Relaxed structures from a DFT study of Si on Hf's site next to interstitial O in HfZrO4 (Pc)

They can include metastable forms and reference structures, such as a clean host or a free molecule. Learned potentials proposed many of the starting structures, and made any amorphous part.

A periodic cell (Hf23O97SiZr24, charge -2), relaxed in DD-r2SCAN (20.5% exact exchange):
145
Lattice="-5.2573 -10.0683 5.0593 -5.2122 5.0342 -10.1186 5.2723 -5.0342 -10.1186" pbc="T T T"
Zr -0.106 -1.19 -17.717
O -1.342 -4.836 -16.419
O -1.471 0.183 -16.417
O -0.671 -2.17 -15.887
Hf -2.41 -6.216 -15.189
Hf -2.425 -1.175 -15.173
Hf -4.969 -8.888 -15.139
Hf 0.208 -3.822 -15.138
O -3.787 -5.211 -13.937
O -1.17 -4.819 -13.919
O -3.747 -0.176 -13.883
O -1.079 0.138 -13.922
O -1.896 -7.18 -13.367
O -4.496 -2.863 -13.36
O -1.883 -2.193 -13.374
O -4.463 -7.913 -13.325
O 0.768 -2.88 -13.327
Zr -5.387 -6.219 -12.706
Zr -0.134 -6.22 -12.673
Zr -2.755 -8.925 -12.604
Zr -2.758 -3.869 -12.638
Zr -0.138 -1.227 -12.641
Zr -2.729 1.2 -12.636
Zr 2.479 -3.838 -12.496
O -4.222 -10.046 -11.56
O -4.005 -5.226 -11.395
O 1.248 -5.233 -11.363
O -1.37 -4.884 -11.361
O -1.388 0.155 -11.375
O -1.67 -10.331 -11.29
O 3.914 -4.816 -11.325
O -4.005 -0.173 -11.339
O -0.723 -7.333 -10.911
O -5.936 -7.195 -10.864
O -3.318 2.213 -10.9
O -3.289 -7.894 -10.814
O -3.296 -2.849 -10.829
O -5.922 -2.188 -10.819
O -0.663 -2.197 -10.84
O 1.939 -3.03 -10.504
Si -2.435 -11.31 -10.155
Hf -5.086 -8.873 -10.186
Hf -2.42 -6.232 -10.12
Hf 2.839 -6.197 -10.087
Hf -5.043 -3.872 -10.128
Hf 0.16 -3.887 -10.05
Hf -2.426 -1.157 -10.076
Hf -4.994 1.199 -10.063
Hf 0.242 -8.885 -10.046
O -3.495 -10.443 -9.164
O -3.805 -5.238 -8.881
O -6.423 -4.862 -8.879
O 1.419 -5.262 -8.824
O -1.202 -4.875 -8.829
O 4.07 -4.832 -8.836
O -3.727 -0.157 -8.812
O -6.356 0.185 -8.831
O -1.111 0.202 -8.836
O -1.073 -9.698 -8.748
O -4.493 -7.995 -8.374
O -7.137 -7.213 -8.377
O 0.775 -7.861 -8.303
O -1.891 -7.185 -8.322
O 3.357 -7.22 -8.327
O -4.524 -2.864 -8.328
O -1.902 -2.194 -8.334
O -7.111 -2.148 -8.3
O -4.446 2.19 -8.296
O 0.627 -2.927 -8.2
Zr -2.691 -8.953 -7.691
Zr -0.259 -11.26 -7.59
Zr 2.506 -8.915 -7.578
Zr -5.346 -6.265 -7.635
Zr -2.762 -3.874 -7.588
Zr -7.986 -3.846 -7.61
Zr 2.453 -3.839 -7.593
Zr -5.3 -1.136 -7.555
Zr -0.145 -6.221 -7.54
Zr -0.149 -1.185 -7.534
Zr -2.552 1.322 -7.49
O -2.126 -12.016 -7.219
O -4.01 -10.25 -6.45
O 1.257 -10.268 -6.363
O -9.226 -5.214 -6.366
O -1.338 -9.782 -6.277
O -4.023 -5.223 -6.337
O 1.199 -5.219 -6.28
O -1.433 -4.87 -6.285
O -6.579 -4.834 -6.344
O -4.009 -0.012 -6.283
O -1.485 -0.009 -6.265
O -3.297 -7.883 -5.926
O -5.951 -7.261 -5.917
O 1.924 -7.89 -5.781
O -3.361 -2.81 -5.837
O 1.896 -2.827 -5.767
O -5.902 -2.136 -5.756
O -3.269 2.509 -5.768
O -0.678 -7.194 -5.718
O -8.468 -2.908 -5.736
O -0.73 -2.227 -5.715
O -0.483 -12.111 -5.436
Hf -2.377 -11.309 -5.152
Hf -7.678 -6.171 -5.158
Hf -5.012 -8.916 -5.144
Hf 0.191 -8.924 -5.075
Hf -5.054 -3.859 -5.075
Hf -2.467 -6.274 -5.037
Hf 0.171 -3.869 -5.035
Hf -2.493 -1.2 -4.989
O -3.806 -10.27 -3.887
O -9.022 -5.218 -3.858
O -1.218 -9.851 -3.794
O -3.787 -5.163 -3.834
O -6.421 -4.793 -3.759
O -1.178 -4.849 -3.765
O -3.851 -0.171 -3.777
O -1.257 0.239 -3.732
O -4.349 -7.771 -3.563
O -7.138 -7.193 -3.53
O -4.503 -2.825 -3.3
O -1.959 -12.199 -3.188
O -1.894 -7.196 -3.21
O 0.704 -2.858 -3.244
O -1.917 -2.163 -3.202
Zr -2.806 -8.923 -2.577
Zr -5.406 -6.287 -2.63
Zr -0.147 -6.214 -2.508
Zr -2.785 -3.864 -2.506
Zr -0.146 -1.158 -2.534
O -5.964 -7.885 -1.583
O -4.046 -10.2 -1.3
O -1.418 -9.851 -1.272
O -4.172 -5.185 -1.3
O -1.439 -4.856 -1.229
O -3.426 -7.812 -0.687
O -3.321 -2.841 -0.699
O -0.693 -2.165 -0.688
Hf -2.488 -11.202 -0.038
Hf -2.426 -6.221 0.027
Hf -5.203 -8.741 0.064
O -6.442 -7.059 0.673
O -3.867 -10.232 1.215
O -3.767 -5.196 1.223
O -4.537 -7.925 1.96

A periodic cell (Hf23O97SiZr24, charge +2), relaxed in r2SCAN:
145
Lattice="-5.2808 -10.1022 5.078 -5.2348 5.0511 -10.1561 5.2962 -5.0511 -10.1561" pbc="T T T"
Zr -0.081 -1.15 -17.778
O -1.355 -4.868 -16.472
O -1.396 0.185 -16.485
O -0.676 -2.185 -15.961
Hf -2.442 -6.221 -15.234
Hf 0.186 -3.852 -15.228
Hf -2.415 -1.161 -15.223
O -1.175 -4.808 -13.974
O -3.786 -0.18 -13.955
O -1.104 0.156 -13.964
O -3.8 -5.219 -13.945
O -4.521 -7.875 -13.523
O -1.904 -7.171 -13.461
O -4.539 -2.866 -13.401
O 0.742 -2.895 -13.393
O -1.914 -2.171 -13.405
Zr -0.119 -6.198 -12.803
Zr -2.86 -8.854 -12.738
Zr -5.386 -6.213 -12.683
Zr -2.769 -3.856 -12.666
Zr -0.151 -1.226 -12.667
Zr -2.744 1.176 -12.681
Zr 2.5 -3.939 -12.649
O -4.084 -10.117 -11.548
O -1.085 -8.741 -11.424
O 1.223 -5.283 -11.418
O -4.052 -5.192 -11.391
O -1.38 -4.958 -11.407
O 3.862 -4.904 -11.397
O -4.02 -0.189 -11.391
O -1.379 0.173 -11.403
O -0.776 -7.375 -10.978
O -3.401 -7.791 -10.936
O -5.985 -7.264 -10.903
O 1.925 -2.878 -10.89
O -5.971 -2.199 -10.886
O -0.712 -2.217 -10.874
O -3.328 2.204 -10.887
O -3.322 -2.864 -10.838
Hf -5.068 -8.921 -10.198
Hf 0.195 -3.891 -10.152
Hf -2.532 -6.173 -10.127
Hf 2.833 -6.247 -10.124
Hf -5.096 -3.856 -10.129
Hf -2.444 -1.174 -10.137
Hf -5.051 1.174 -10.122
Hf 0.352 -9.008 -9.978
Si -2.719 -11.647 -9.748
O -3.649 -10.453 -9.082
O -3.841 -5.238 -8.86
O 1.448 -5.225 -8.893
O -6.441 -4.891 -8.864
O -1.198 -4.843 -8.892
O 4.085 -4.843 -8.889
O -3.773 -0.161 -8.864
O -6.403 0.178 -8.865
O -1.166 0.208 -8.881
O -1.051 -9.802 -8.692
O -1.931 -12.308 -8.466
O -4.496 -8.006 -8.37
O -7.156 -7.251 -8.353
O -1.895 -7.207 -8.387
O 0.716 -2.872 -8.361
O -7.148 -2.191 -8.354
O 0.811 -7.852 -8.319
O 3.386 -7.219 -8.348
O -4.544 -2.86 -8.342
O -1.918 -2.152 -8.324
O -4.501 2.184 -8.3
Zr -0.102 -11.27 -7.559
Zr -2.684 -8.927 -7.634
Zr 2.559 -8.876 -7.552
Zr -5.382 -6.28 -7.602
Zr -0.143 -6.199 -7.605
Zr -8.017 -3.864 -7.613
Zr 2.499 -3.863 -7.611
Zr -2.778 -3.848 -7.599
Zr -5.37 -1.166 -7.588
Zr -0.135 -1.189 -7.622
Zr -2.707 1.211 -7.62
O -4.015 -10.3 -6.42
O -9.301 -5.227 -6.376
O 1.226 -10.261 -6.311
O -1.411 -9.94 -6.259
O -4.033 -5.226 -6.324
O 1.229 -5.238 -6.326
O -6.659 -4.86 -6.308
O -1.401 -4.855 -6.33
O -4.004 -0.088 -6.321
O -1.375 0.203 -6.311
O -0.762 -12.349 -5.873
O -3.33 -7.908 -5.834
O 1.94 -7.908 -5.753
O -5.961 -7.253 -5.805
O -0.715 -7.25 -5.816
O 1.912 -2.859 -5.795
O -8.63 -2.831 -5.844
O -3.368 -2.823 -5.814
O -5.975 -2.172 -5.782
O -0.714 -2.188 -5.786
O -3.347 2.329 -5.615
Hf 0.171 -14.002 -5.118
Hf -2.458 -11.3 -5.066
Hf -5.059 -8.952 -5.13
Hf -7.718 -6.229 -5.088
Hf -2.444 -6.233 -5.087
Hf -5.093 -3.859 -5.071
Hf 0.185 -3.874 -5.072
Hf -2.435 -1.177 -5.077
Hf 0.18 -8.908 -5.047
O -9.109 -5.232 -3.878
O -3.833 -10.283 -3.844
O -1.194 -9.915 -3.78
O -3.833 -5.233 -3.814
O -1.202 -4.862 -3.806
O -3.834 -0.188 -3.812
O -1.194 0.17 -3.78
O -6.481 -4.844 -3.728
O -1.924 -12.271 -3.274
O -4.538 -7.924 -3.33
O -7.171 -7.221 -3.323
O -1.935 -7.225 -3.275
O -4.543 -2.852 -3.299
O 0.71 -2.886 -3.266
O -1.939 -2.186 -3.262
Zr -5.35 -6.256 -2.651
Zr -2.767 -8.93 -2.544
Zr -0.157 -6.214 -2.533
Zr -2.796 -3.867 -2.52
Zr -0.156 -1.23 -2.514
O -4.025 -10.316 -1.271
O -1.421 -9.915 -1.238
O -4.084 -5.309 -1.227
O -1.427 -4.867 -1.24
O -6.039 -7.361 -0.926
O -3.385 -7.925 -0.727
O -3.36 -2.871 -0.703
O -0.72 -2.205 -0.697
O -6.713 -6.096 -0.633
Hf -2.448 -11.3 -0.003
Hf -2.44 -6.261 0.006
Hf -5.035 -9.025 0.051
O -3.845 -10.294 1.251
O -3.756 -5.24 1.323
O -4.577 -7.901 1.759

A periodic cell (Hf23O97SiZr24), relaxed in r2SCAN:
145
Lattice="-5.2808 -10.1022 5.078 -5.2348 5.0511 -10.1561 5.2962 -5.0511 -10.1561" pbc="T T T"
Zr -0.086 -1.178 -17.718
O -1.378 -4.907 -16.471
O -1.493 0.136 -16.461
O -0.656 -2.243 -15.95
Hf -2.432 -6.27 -15.197
Hf 0.158 -3.953 -15.223
Hf -2.422 -1.192 -15.206
O -3.791 -5.205 -13.959
O -3.759 -0.164 -13.957
O -1.066 0.136 -13.953
O -1.177 -4.877 -13.944
O -4.49 -7.841 -13.544
O -1.895 -7.223 -13.406
O -4.53 -2.851 -13.43
O 0.723 -2.898 -13.446
O -1.9 -2.18 -13.395
Zr -5.373 -6.234 -12.707
Zr -0.111 -6.242 -12.681
Zr -2.763 -3.867 -12.677
Zr 2.517 -3.829 -12.749
Zr -0.098 -1.234 -12.679
Zr -2.732 1.19 -12.674
Zr -2.781 -8.918 -12.622
O -4.328 -9.871 -11.64
O -4.03 -5.2 -11.412
O 1.272 -5.221 -11.419
O 3.889 -4.851 -11.434
O -1.366 -4.849 -11.405
O -4.017 -0.176 -11.408
O -1.372 0.179 -11.413
O -1.544 -9.972 -11.225
O -3.272 -11.872 -10.865
O -3.339 -7.782 -10.88
O -5.982 -7.236 -10.91
O -0.68 -7.245 -10.875
O -3.334 -2.854 -10.858
O 1.93 -2.827 -10.926
O -5.958 -2.187 -10.86
O -0.689 -2.198 -10.877
O -3.308 2.182 -10.848
Hf 2.861 -6.202 -10.158
Hf 0.223 -3.882 -10.159
Hf -2.428 -1.183 -10.166
Hf -5.062 -8.857 -10.116
Hf 0.237 -8.88 -10.132
Hf -2.42 -6.184 -10.149
Hf -5.076 -3.873 -10.145
Hf -5.065 1.185 -10.138
Si -2.072 -11.109 -9.867
O -3.486 -10.167 -9.111
O -1.058 -10.009 -8.886
O -3.807 -5.242 -8.875
O 1.466 -5.24 -8.886
O -6.447 -4.879 -8.875
O 4.105 -4.853 -8.879
O -1.162 -4.844 -8.871
O -3.816 -0.222 -8.904
O -6.42 0.178 -8.869
O -1.171 0.165 -8.91
O -1.954 -12.187 -8.451
O -7.157 -7.249 -8.378
O -1.881 -7.229 -8.371
O 3.363 -7.225 -8.359
O 0.727 -2.875 -8.366
O -7.185 -2.197 -8.357
O -4.515 -7.937 -8.277
O 0.724 -7.938 -8.324
O -4.557 -2.902 -8.323
O -1.924 -2.168 -8.335
O -4.519 2.154 -8.307
Zr -2.748 1.12 -7.679
Zr -0.047 -11.326 -7.558
Zr -2.711 -8.904 -7.621
Zr 2.531 -8.904 -7.602
Zr -5.391 -6.236 -7.594
Zr -0.127 -6.218 -7.6
Zr -8.026 -3.898 -7.617
Zr -2.764 -3.864 -7.594
Zr 2.507 -3.87 -7.601
Zr -5.411 -1.216 -7.604
Zr -0.119 -1.19 -7.621
O -4.013 -10.279 -6.41
O -9.277 -5.257 -6.351
O -1.362 0.179 -6.362
O 1.247 -10.284 -6.307
O -1.369 -9.923 -6.34
O -4.031 -5.25 -6.314
O 1.189 -5.225 -6.318
O -6.657 -4.87 -6.293
O -1.411 -4.87 -6.321
O -4.024 -0.242 -6.339
O -8.622 -2.846 -5.858
O -0.73 -12.329 -5.832
O 1.928 -7.902 -5.797
O -5.969 -7.256 -5.801
O -0.718 -7.25 -5.798
O -3.343 -2.879 -5.762
O 1.904 -2.834 -5.805
O -5.978 -2.217 -5.768
O -0.714 -2.198 -5.801
O -3.329 -7.922 -5.749
O -3.222 1.854 -5.691
Hf 0.204 -14.003 -5.08
Hf -2.434 -11.277 -5.093
Hf -5.07 -8.929 -5.097
Hf 0.189 -8.916 -5.073
Hf -2.453 -6.226 -5.056
Hf 0.185 -3.866 -5.064
Hf -2.445 -1.179 -5.087
Hf -7.702 -6.238 -5.045
Hf -5.08 -3.899 -5.035
O -3.826 -10.282 -3.847
O -1.19 -9.911 -3.813
O -3.824 -5.25 -3.783
O -9.067 -5.242 -3.834
O -1.181 -4.866 -3.797
O -3.839 -0.215 -3.804
O -1.212 0.199 -3.826
O -6.448 -4.876 -3.712
O -1.929 -12.271 -3.286
O -7.174 -7.273 -3.271
O -1.927 -2.174 -3.273
O -4.603 -7.935 -3.222
O -1.934 -7.216 -3.243
O -4.561 -2.888 -3.243
O 0.712 -2.874 -3.25
Zr -2.794 -8.913 -2.546
Zr -0.147 -6.227 -2.52
Zr -2.785 -3.867 -2.532
Zr -0.156 -1.177 -2.545
Zr -5.473 -6.262 -2.44
O -4.039 -10.275 -1.274
O -1.425 -9.888 -1.25
O -4.082 -5.198 -1.237
O -1.422 -4.857 -1.239
O -3.403 -7.87 -0.73
O -3.337 -2.837 -0.706
O -0.704 -2.184 -0.715
O -6.034 -7.123 -0.512
Hf -2.469 -11.266 -0.018
Hf -5.115 -8.907 -0.004
Hf -2.461 -6.221 0.011
O -3.859 -10.29 1.242
O -3.782 -5.232 1.296
O -4.589 -7.969 1.822

A periodic cell (Hf23O97SiZr24, charge -2), relaxed in r2SCAN:
145
Lattice="-5.2808 -10.1022 5.078 -5.2348 5.0511 -10.1561 5.2962 -5.0511 -10.1561" pbc="T T T"
Zr -0.104 -1.196 -17.783
O -1.35 -4.852 -16.476
O -1.483 0.186 -16.472
O -0.674 -2.179 -15.943
Hf -4.988 -8.919 -15.194
Hf -2.418 -6.238 -15.248
Hf 0.209 -3.836 -15.197
Hf -2.436 -1.179 -15.23
O -3.8 -5.23 -13.99
O -1.171 -4.831 -13.97
O -1.08 0.141 -13.972
O -3.758 -0.179 -13.932
O -4.483 -7.94 -13.374
O -1.907 -7.201 -13.417
O -4.519 -2.875 -13.411
O 0.772 -2.892 -13.38
O -1.895 -2.198 -13.423
Zr -5.409 -6.239 -12.758
Zr -2.764 -8.955 -12.65
Zr -0.133 -6.241 -12.724
Zr -2.769 -3.882 -12.687
Zr -0.136 -1.232 -12.691
Zr -2.739 1.204 -12.684
Zr 2.492 -3.855 -12.544
O -4.247 -10.076 -11.599
O 1.252 -5.25 -11.403
O -4.026 -5.246 -11.435
O -1.378 -4.9 -11.4
O 3.93 -4.831 -11.361
O -4.027 -0.175 -11.376
O -1.397 0.156 -11.413
O -1.684 -10.368 -11.336
O -0.726 -7.361 -10.951
O -5.963 -7.22 -10.904
O -3.311 -2.856 -10.867
O -5.948 -2.199 -10.857
O -0.665 -2.207 -10.879
O -3.331 2.223 -10.939
O -3.304 -7.918 -10.849
O 1.946 -3.036 -10.541
Si -2.447 -11.351 -10.194
Hf -5.112 -8.898 -10.224
Hf -2.429 -6.253 -10.16
Hf -5.064 -3.886 -10.169
Hf 0.248 -8.911 -10.086
Hf 2.856 -6.217 -10.125
Hf 0.162 -3.899 -10.091
Hf -2.436 -1.162 -10.116
Hf -5.015 1.203 -10.102
O -3.51 -10.481 -9.195
O -3.816 -5.258 -8.914
O 1.431 -5.282 -8.856
O -6.447 -4.877 -8.912
O -1.201 -4.889 -8.861
O 4.094 -4.845 -8.866
O -6.377 0.187 -8.862
O -1.11 0.206 -8.869
O -1.074 -9.729 -8.786
O -3.736 -0.159 -8.843
O -4.515 -8.023 -8.405
O -7.172 -7.235 -8.411
O -1.902 -7.207 -8.353
O 3.37 -7.242 -8.358
O -4.548 -2.877 -8.36
O -1.914 -2.2 -8.366
O 0.777 -7.888 -8.332
O -7.145 -2.154 -8.33
O -4.467 2.196 -8.33
O 0.628 -2.938 -8.232
Zr -2.702 -8.984 -7.724
Zr -5.369 -6.286 -7.665
Zr -0.26 -11.298 -7.62
Zr 2.521 -8.946 -7.609
Zr -0.143 -6.241 -7.569
Zr -8.02 -3.86 -7.641
Zr -2.772 -3.887 -7.619
Zr 2.464 -3.851 -7.623
Zr -0.148 -1.188 -7.565
Zr -5.32 -1.142 -7.584
Zr -2.564 1.325 -7.521
O -2.135 -12.056 -7.246
O -4.028 -10.286 -6.472
O 1.26 -10.304 -6.385
O -9.27 -5.232 -6.386
O -4.044 -5.242 -6.358
O -6.61 -4.848 -6.364
O -1.345 -9.813 -6.301
O 1.201 -5.236 -6.298
O -1.444 -4.886 -6.304
O -4.03 -0.013 -6.305
O -1.495 -0.01 -6.286
O -3.31 -7.908 -5.947
O -5.977 -7.288 -5.937
O -3.376 -2.817 -5.858
O 1.933 -7.914 -5.801
O -8.508 -2.914 -5.757
O 1.903 -2.832 -5.787
O -5.928 -2.147 -5.775
O -3.287 2.515 -5.791
O -0.68 -7.22 -5.736
O -0.733 -2.237 -5.733
O -0.488 -12.156 -5.452
Hf -2.385 -11.347 -5.172
Hf -5.033 -8.947 -5.166
Hf -7.712 -6.191 -5.18
Hf 0.195 -8.954 -5.099
Hf -2.477 -6.297 -5.059
Hf -5.075 -3.873 -5.096
Hf 0.172 -3.881 -5.054
Hf -2.504 -1.207 -5.009
O -3.819 -10.309 -3.903
O -9.057 -5.236 -3.87
O -1.22 -9.879 -3.81
O -3.798 -5.183 -3.849
O -1.178 -4.861 -3.776
O -6.445 -4.805 -3.773
O -3.864 -0.175 -3.791
O -1.257 0.24 -3.745
O -4.373 -7.8 -3.578
O -7.174 -7.214 -3.542
O 0.704 -2.869 -3.255
O -4.526 -2.838 -3.313
O -1.969 -12.238 -3.2
O -1.907 -7.217 -3.222
O -1.929 -2.169 -3.213
Zr -2.818 -8.954 -2.591
Zr -5.428 -6.306 -2.642
Zr -0.147 -6.235 -2.519
Zr -2.796 -3.878 -2.516
Zr -0.145 -1.162 -2.546
O -5.989 -7.913 -1.589
O -4.067 -10.233 -1.302
O -1.427 -9.882 -1.275
O -4.198 -5.2 -1.303
O -1.45 -4.873 -1.229
O -3.443 -7.836 -0.686
O -3.334 -2.845 -0.699
O -0.696 -2.175 -0.689
Hf -2.499 -11.238 -0.042
Hf -2.435 -6.245 0.027
Hf -5.225 -8.769 0.063
O -6.471 -7.087 0.675
O -3.88 -10.269 1.219
O -3.778 -5.214 1.226
O -4.558 -7.951 1.966
